Relaxed structures: Fm-3m ZrB12(110) on Fm-3m CoSi2(110)

1 cell of ZrB12(110) on 2 of CoSi2(110), with [1-10] along [001]; the film is strained by +1.6% and +1.6% in the plane and −0.2% along its normal. The learned potential PET-MAD placed the film on the substrate, for up to three pairs of terminations. DFT then relaxed up to 6 Å on each side of the interface, with the rest of the substrate held and the rest of the film rigid, and the same atoms of each slab alone.

The interface (48 B, 14 Co, 28 Si and 4 Zr atoms), relaxed in r2SCAN+rVV10:
94
Lattice="0 5.3079 0 -7.5065 0 0 0 0 35.84" pbc="T T F"
Co -3.758 0.003 7.02
Co -0.004 0.003 7.02
Si -5.633 1.279 7.089
Si -1.879 1.279 7.089
Si -5.633 4.032 7.084
Si -1.88 4.032 7.084
Si -3.753 1.322 8.863
Si 0 1.322 8.863
Co -5.631 2.656 8.89
Co -1.877 2.656 8.89
Si -3.753 3.993 8.863
Si 0 3.993 8.863
Co -3.755 0.001 10.731
Co -0.002 0.001 10.731
Si -5.63 1.327 10.764
Si -1.877 1.327 10.764
Si -5.63 3.986 10.765
Si -1.877 3.986 10.765
Si -3.753 1.327 12.614
Si 0 1.327 12.614
Co -5.63 2.654 12.614
Co -1.877 2.654 12.614
Si -3.753 3.981 12.614
Si 0 3.981 12.614
Co 0 0 14.465
Si -5.655 1.324 14.494
Si -1.852 1.324 14.494
Si -5.655 3.982 14.495
Si -1.852 3.982 14.495
Co -3.753 5.307 14.494
Si -3.753 1.418 16.247
Si -3.754 3.892 16.249
Si 0 1.282 16.364
Co -5.659 2.652 16.442
Co -1.849 2.652 16.442
Si 0 4.019 16.359
Co -3.755 0.002 17.908
Si -5.568 1.243 18.228
Si -1.942 1.243 18.228
Si -5.56 4.055 18.234
Si -1.949 4.056 18.234
Co -0.001 5.298 18.324
B -3.756 0.878 19.774
B -3.756 4.415 19.754
Zr -0.003 2.641 19.867
B -5.182 1.769 20.319
B -2.329 1.769 20.319
B -5.172 3.516 20.326
B -2.339 3.516 20.326
B -0.002 5.291 20.337
B -3.755 2.62 21.022
B -6.29 0.881 21.268
B -1.221 0.881 21.268
B -6.288 4.399 21.261
B -1.223 4.399 21.261
B -0.002 1.782 22.216
B -0.002 3.504 22.215
Zr -3.753 5.282 22.16
B -3.756 2.64 22.809
B -6.226 0.885 23.031
B -1.286 0.884 23.031
B -6.225 4.406 23.021
B -1.285 4.405 23.021
B -4.991 1.741 23.787
B -2.521 1.74 23.787
B -4.994 3.546 23.769
B -2.515 3.545 23.768
B -0.002 5.29 23.907
B -3.757 0.826 24.695
Zr -0.004 2.624 24.692
B -3.752 4.421 24.696
B -5.005 1.731 25.585
B -2.507 1.73 25.584
B -5.07 3.526 25.561
B -2.44 3.524 25.56
B -0.002 5.301 25.577
B -6.182 0.833 26.421
B -1.326 0.835 26.42
B -3.756 2.747 26.399
B -6.246 4.361 26.464
B -1.264 4.36 26.463
Zr -3.754 5.256 27.08
B -0.002 3.373 27.284
B -0.002 1.641 27.454
B -3.759 3.001 28.119
B -6.018 0.834 28.2
B -1.491 0.834 28.198
B -6.53 4.309 28.398
B -0.986 4.31 28.397
B -0.001 0.397 28.811
B -4.609 1.681 28.843
B -2.898 1.684 28.846
B -5.305 3.253 28.775
B -2.217 3.262 28.78

The strained slab of Fm-3m ZrB12(110) alone (48 B and 4 Zr atoms), relaxed in r2SCAN+rVV10:
52
Lattice="0 5.3079 0 -7.5065 0 0 0 0 22.4" pbc="T T F"
B -3.764 0.581 6.69
Zr -0.006 2.413 6.688
B -3.756 4.26 6.811
B -5.182 3.343 7.085
B -2.334 3.341 7.085
B -0.004 0.154 7.16
B -4.981 1.685 7.194
B -2.536 1.682 7.202
B -6.46 4.299 7.932
B -1.054 4.299 7.932
B -3.757 2.846 8.008
B -6.171 0.776 8.104
B -1.343 0.776 8.106
B -0.004 1.677 8.984
B -0.003 3.404 9.02
Zr -3.753 0.032 9.181
B -3.756 2.686 9.729
B -6.231 4.382 9.79
B -1.28 4.382 9.791
B -6.215 0.856 9.872
B -1.297 0.856 9.874
B -5.002 1.745 10.649
B -2.511 1.745 10.649
B -5.031 3.55 10.634
B -2.48 3.55 10.633
B -0.002 5.277 10.737
B -3.758 0.825 11.545
Zr -0.005 2.624 11.542
B -3.753 4.42 11.546
B -5.006 1.73 12.436
B -2.508 1.73 12.435
B -5.071 3.526 12.411
B -2.441 3.524 12.41
B -0.003 5.301 12.427
B -3.757 2.747 13.249
B -6.183 0.833 13.271
B -1.327 0.834 13.271
B -6.247 4.361 13.314
B -1.265 4.36 13.313
Zr -3.755 5.255 13.93
B -0.003 3.373 14.134
B -0.003 1.64 14.304
B -1.492 0.834 15.048
B -3.76 3.001 14.969
B -6.019 0.833 15.05
B -6.531 4.309 15.249
B -0.987 4.31 15.247
B -5.305 3.253 15.625
B -2.218 3.261 15.63
B -0.002 0.397 15.662
B -4.61 1.681 15.693
B -2.899 1.684 15.696

The interface (48 B, 14 Co, 28 Si and 4 Zr atoms), relaxed in r2SCAN+rVV10:
94
Lattice="0 5.3079 0 -7.5065 0 0 0 0 35.84" pbc="T T F"
Co -3.758 0.003 6.899
Co -0.004 0.003 6.899
Si -5.633 1.279 6.968
Si -1.879 1.279 6.968
Si -5.633 4.032 6.962
Si -1.88 4.032 6.962
Si -3.753 1.322 8.742
Si 0 1.322 8.742
Si -3.753 3.993 8.742
Si 0 3.993 8.742
Co -5.631 2.656 8.768
Co -1.877 2.656 8.768
Co -3.755 0.001 10.609
Co -0.002 0.001 10.609
Si -5.63 1.327 10.642
Si -1.877 1.327 10.642
Si -5.63 3.986 10.643
Si -1.877 3.986 10.643
Si -3.753 1.327 12.493
Si 0 1.327 12.493
Co -5.63 2.654 12.493
Co -1.877 2.654 12.493
Si -3.753 3.981 12.493
Si 0 3.981 12.493
Co -3.742 0.001 14.365
Co -0.011 0.001 14.365
Si -5.63 1.3 14.356
Si -1.876 1.333 14.376
Si -5.63 4.01 14.356
Si -1.876 3.977 14.376
Si -7.485 1.318 16.238
Si -3.774 1.318 16.237
Co -5.63 2.656 16.196
Si -7.485 3.993 16.236
Si -3.774 3.993 16.236
Co -1.876 2.655 16.299
Si -1.876 1.31 18.057
Si -5.63 1.352 18.057
Si -5.63 3.952 18.059
Si -1.876 3.996 18.058
Co -3.758 5.307 18.15
Co -7.501 5.307 18.151
B -5.63 2.607 19.85
B -2.994 0.881 19.875
B -0.76 0.881 19.875
B -3.038 4.415 19.863
B -0.717 4.415 19.863
B -6.981 3.521 20.634
B -4.279 3.522 20.634
B -7.01 1.773 20.655
B -4.249 1.774 20.656
B -1.877 5.271 20.829
B -5.63 0.855 21.385
B -5.63 4.438 21.396
Zr -1.876 2.639 21.666
B -6.847 1.728 22.442
B -4.413 1.727 22.442
B -6.847 3.546 22.426
B -4.412 3.546 22.425
B -1.877 5.27 22.471
B -3.192 0.869 23.279
B -0.562 0.87 23.278
B -5.629 2.653 23.333
B -3.203 4.392 23.286
B -0.551 4.392 23.285
B -1.877 1.768 24.092
B -1.877 3.507 24.1
Zr -5.63 0.023 24.229
B -5.629 2.663 25.015
B -3.118 0.879 25.063
B -0.635 0.878 25.062
B -3.144 4.395 25.064
B -0.61 4.395 25.062
B -6.943 1.779 25.851
B -4.314 1.779 25.852
B -6.919 3.554 25.918
B -4.339 3.552 25.923
B -1.877 5.235 25.993
Zr -1.871 2.604 26.511
B -5.629 0.95 26.702
B -5.63 4.523 26.677
B -6.972 1.841 27.616
B -4.286 1.844 27.616
B -1.879 5.059 27.726
B -6.697 3.653 27.772
B -4.564 3.653 27.774
B -5.631 2.479 28.469
B -3.143 0.934 28.556
B -0.612 0.936 28.554
B -3.322 4.568 28.622
B -0.436 4.566 28.622
B -1.879 3.657 28.925
Zr -5.634 0.201 28.982
B -1.881 1.985 29.009

The strained slab of Fm-3m ZrB12(110) alone (48 B and 4 Zr atoms), relaxed in r2SCAN+rVV10:
52
Lattice="0 5.3079 0 -7.5065 0 0 0 0 22.4" pbc="T T F"
B -2.745 0.944 6.623
B -1.008 0.943 6.624
B -3.326 4.686 6.705
B -0.429 4.683 6.707
B -5.63 2.296 6.808
B -6.742 3.618 7.179
B -4.519 3.619 7.178
B -7.136 1.788 7.33
B -4.123 1.789 7.331
B -1.878 4.98 7.522
B -5.63 0.963 8.007
B -5.63 4.554 8.145
Zr -1.875 2.709 8.364
B -6.931 1.783 9.113
B -4.328 1.783 9.113
B -6.815 3.594 9.096
B -4.444 3.594 9.096
B -1.877 5.138 9.196
B -3.129 0.889 9.948
B -0.624 0.889 9.948
B -5.629 2.584 9.977
B -3.252 4.414 9.999
B -0.502 4.414 9.998
B -1.876 1.81 10.8
B -1.877 3.551 10.768
Zr -5.632 0.051 10.972
B -3.118 0.889 11.749
B -0.635 0.888 11.748
B -5.629 2.673 11.701
B -0.61 4.405 11.748
B -3.144 4.405 11.751
B -6.943 1.789 12.537
B -4.314 1.789 12.539
B -6.919 3.564 12.604
B -4.339 3.562 12.609
B -1.877 5.245 12.679
Zr -1.871 2.614 13.198
B -5.629 0.96 13.388
B -5.63 4.533 13.363
B -6.972 1.851 14.302
B -4.286 1.854 14.302
B -1.879 5.068 14.413
B -6.697 3.663 14.458
B -4.564 3.663 14.46
B -3.143 0.944 15.242
B -0.612 0.946 15.24
B -5.631 2.489 15.155
B -3.322 4.577 15.308
B -0.436 4.576 15.308
B -1.879 3.667 15.612
Zr -5.634 0.211 15.668
B -1.881 1.995 15.696

The interface (48 B, 14 Co, 28 Si and 4 Zr atoms), relaxed in r2SCAN+rVV10:
94
Lattice="0 5.3079 0 -7.5065 0 0 0 0 35.84" pbc="T T F"
Co -3.758 0.003 6.645
Co -0.004 0.003 6.645
Si -5.633 1.279 6.714
Si -1.879 1.279 6.714
Si -5.633 4.032 6.709
Si -1.88 4.032 6.709
Si -3.753 1.322 8.488
Si 0 1.322 8.488
Co -5.631 2.656 8.515
Co -1.877 2.656 8.515
Si -3.753 3.993 8.488
Si 0 3.993 8.488
Co -3.755 0.001 10.356
Co -0.002 0.001 10.356
Si -5.63 1.327 10.389
Si -1.877 1.327 10.389
Si -5.63 3.986 10.39
Si -1.877 3.986 10.39
Si -3.753 1.327 12.239
Si 0 1.327 12.239
Co -5.63 2.654 12.239
Co -1.877 2.654 12.239
Si -3.753 3.981 12.239
Si 0 3.981 12.239
Co -3.748 0 14.131
Co -0.003 0 14.132
Si -5.628 1.329 14.102
Si -1.876 1.321 14.104
Si -5.629 3.979 14.102
Si -1.876 3.987 14.104
Si -3.714 1.308 15.981
Si -0.038 1.308 15.981
Co -5.628 2.654 16.009
Co -1.874 2.654 15.999
Si -3.71 3.999 15.98
Si -0.037 4 15.983
Si -5.629 1.274 17.659
Si -5.625 4.034 17.658
Si -1.878 1.352 17.866
Si -1.87 3.95 17.875
Co -7.504 0.004 18
Co -3.749 5.303 17.997
B -6.569 0.902 19.546
B -4.766 0.87 19.534
B -1.878 2.638 19.479
B -6.479 4.439 19.525
B -4.682 4.404 19.534
Zr -1.871 0.022 20.444
B -5.63 1.822 20.661
B -5.615 3.519 20.683
B -1.875 2.642 21.128
B -6.994 4.452 21.238
B -6.975 0.893 21.285
B -4.28 0.871 21.264
B -4.239 4.431 21.262
B -3.085 1.742 22.069
B -0.658 1.76 22.083
B -3.067 3.561 22.09
B -0.682 3.58 22.056
B -5.619 5.243 22.113
B -1.872 0.861 23.044
Zr -5.629 2.619 23.129
B -1.87 4.458 23.051
B -3.17 1.769 23.846
B -0.576 3.539 23.842
B -5.616 5.271 23.795
B -0.582 1.756 23.853
B -3.143 3.555 23.885
B -6.891 0.882 24.659
B -4.352 0.883 24.671
B -1.864 2.635 24.705
B -6.899 4.399 24.688
B -4.329 4.411 24.737
B -5.621 1.779 25.541
Zr -1.787 0.092 25.579
B -5.624 3.501 25.556
B -6.886 0.909 26.436
B -1.884 2.661 26.353
B -4.365 0.858 26.456
B -6.912 4.401 26.488
B -4.39 4.359 26.591
B -3.12 1.702 27.206
B -0.577 1.826 27.284
B -0.688 3.587 27.291
B -5.657 0.011 27.447
B -3.121 3.465 27.423
Zr -5.614 2.618 27.82
B -1.77 0.92 28.31
B -1.784 4.51 28.396
B -6.417 0.61 28.778
B -3.032 2.095 28.841
B -1.153 2.836 28.995
B -0.164 1.557 29.099
B -2.749 3.556 29.235

The strained slab of Fm-3m ZrB12(110) alone (48 B and 4 Zr atoms), relaxed in r2SCAN+rVV10:
52
Lattice="0 5.3079 0 -7.5065 0 0 0 0 24" pbc="T T F"
B -3.341 3.545 6.943
B -0.375 3.545 6.941
B -1.858 3.056 7.238
B -6.459 4.159 7.313
B -4.765 4.156 7.315
Zr -1.858 5.208 8.549
B -5.612 3.293 8.553
B -5.609 1.599 8.652
B -1.861 2.653 8.937
B -6.987 0.711 8.991
B -4.234 0.707 8.994
B -6.956 4.323 9.09
B -4.265 4.32 9.093
B -3.013 1.659 9.838
B -0.704 1.657 9.838
B -5.61 0.009 9.892
B -3.115 3.455 9.968
B -0.61 3.456 9.953
B -1.859 0.793 10.891
B -1.863 4.378 10.877
Zr -5.632 2.701 11.011
B -3.161 1.738 11.648
B -5.607 5.274 11.602
B -0.569 1.723 11.653
B -3.138 3.527 11.738
B -0.573 3.511 11.705
B -6.883 0.867 12.489
B -4.344 0.869 12.5
B -1.855 2.621 12.534
B -6.891 4.385 12.517
B -4.321 4.396 12.567
Zr -1.779 0.077 13.409
B -5.613 1.765 13.37
B -5.616 3.486 13.385
B -1.876 2.646 14.182
B -4.357 0.844 14.286
B -6.878 0.894 14.265
B -6.904 4.387 14.317
B -4.382 4.344 14.42
B -3.111 1.688 15.036
B -0.569 1.812 15.113
B -0.68 3.572 15.12
B -3.113 3.451 15.252
B -5.649 5.305 15.276
Zr -5.606 2.603 15.649
B -1.762 0.905 16.139
B -1.776 4.496 16.225
B -6.409 0.596 16.607
B -3.024 2.081 16.671
B -1.145 2.822 16.825
B -0.156 1.542 16.928
B -2.741 3.542 17.064
